Relaxed structures: Te2SeSO8

In Te2SeSO8, a fraction x of the Te atoms was replaced by W. Every composition used one cell of 12 atoms with 2 of these sites, and the atoms and the lattice relaxed.

Te2SeSO8 (Cm), relaxed in HSE06:
{"group": "Cm", "cell": {"a": 13.198, "b": 6.653, "c": 4.55, "beta": 108.36}, "sites": [["O", "2a", 0.047, 0.5, 0.1719], ["O", "2a", 0.2504, 0.5, 0.2905], ["O", "2a", 0.2529, 0, 0.3236], ["O", "2a", 0.453, 0, 0.586], ["O", "4b", 0.1129, 0.1875, 0.8596], ["O", "4b", 0.3905, 0.3227, 0.1498], ["S", "2a", 0.3696, 0.5, 0.3455], ["Se", "2a", 0.1216, 0, 0.1222], ["Te", "2a", 0.1096, 0.5, 0.8522], ["Te", "2a", 0.3893, 0, 0.1544]]}

Te2SeSO8 (Cm), relaxed in HISS:
{"group": "Cm", "cell": {"a": 13.059, "b": 6.6, "c": 4.527, "beta": 108.54}, "sites": [["O", "2a", 0.0462, 0.5, 0.1649], ["O", "2a", 0.2508, 0.5, 0.2906], ["O", "2a", 0.2528, 0, 0.3208], ["O", "2a", 0.4542, 0, 0.5801], ["O", "4b", 0.1114, 0.1879, 0.863], ["O", "4b", 0.3915, 0.3221, 0.1557], ["S", "2a", 0.3706, 0.5, 0.3493], ["Se", "2a", 0.1206, 0, 0.124], ["Te", "2a", 0.1099, 0.5, 0.8486], ["Te", "2a", 0.389, 0, 0.1495]]}

W2SeSO8 (Cm), relaxed in PBEsol:
{"group": "Cm", "cell": {"a": 12.256, "b": 6.349, "c": 4.062, "beta": 93.61}, "sites": [["O", "2a", 0.0774, 0, 0.2846], ["O", "2a", 0.2436, 0, 0.7841], ["O", "2a", 0.2464, 0.5, 0.0391], ["O", "2a", 0.4209, 0.5, 0.627], ["O", "4b", 0.0854, 0.3158, 0.7993], ["O", "4b", 0.3955, 0.1979, 0.1519], ["S", "2a", 0.1686, 0.5, 0.7333], ["Se", "2a", 0.3814, 0, 0.851], ["W", "2a", 0.0797, 0, 0.7874], ["W", "2a", 0.4204, 0.5, 0.1258]]}

W2SeSO8 (Cm), relaxed in HSE06:
{"group": "Cm", "cell": {"a": 12.359, "b": 6.344, "c": 4.08, "beta": 94.65}, "sites": [["O", "2a", 0.0769, 0, 0.2899], ["O", "2a", 0.2423, 0, 0.8045], ["O", "2a", 0.249, 0.5, 0.0216], ["O", "2a", 0.4213, 0.5, 0.6192], ["O", "4b", 0.0871, 0.3162, 0.8096], ["O", "4b", 0.3966, 0.1976, 0.1408], ["S", "2a", 0.1656, 0.5, 0.7336], ["Se", "2a", 0.3771, 0, 0.8551], ["W", "2a", 0.0772, 0, 0.7945], ["W", "2a", 0.4231, 0.5, 0.1155]]}

W2SeSO8 (Cm), relaxed in HISS:
{"group": "Cm", "cell": {"a": 12.289, "b": 6.329, "c": 4.064, "beta": 94.9}, "sites": [["O", "2a", 0.0767, 0, 0.2922], ["O", "2a", 0.242, 0, 0.8148], ["O", "2a", 0.2498, 0.5, 0.015], ["O", "2a", 0.4206, 0.5, 0.6173], ["O", "4b", 0.0875, 0.3166, 0.8096], ["O", "4b", 0.3978, 0.1971, 0.1387], ["S", "2a", 0.1642, 0.5, 0.7314], ["Se", "2a", 0.3767, 0, 0.8581], ["W", "2a", 0.0766, 0, 0.7966], ["W", "2a", 0.4228, 0.5, 0.1129]]}
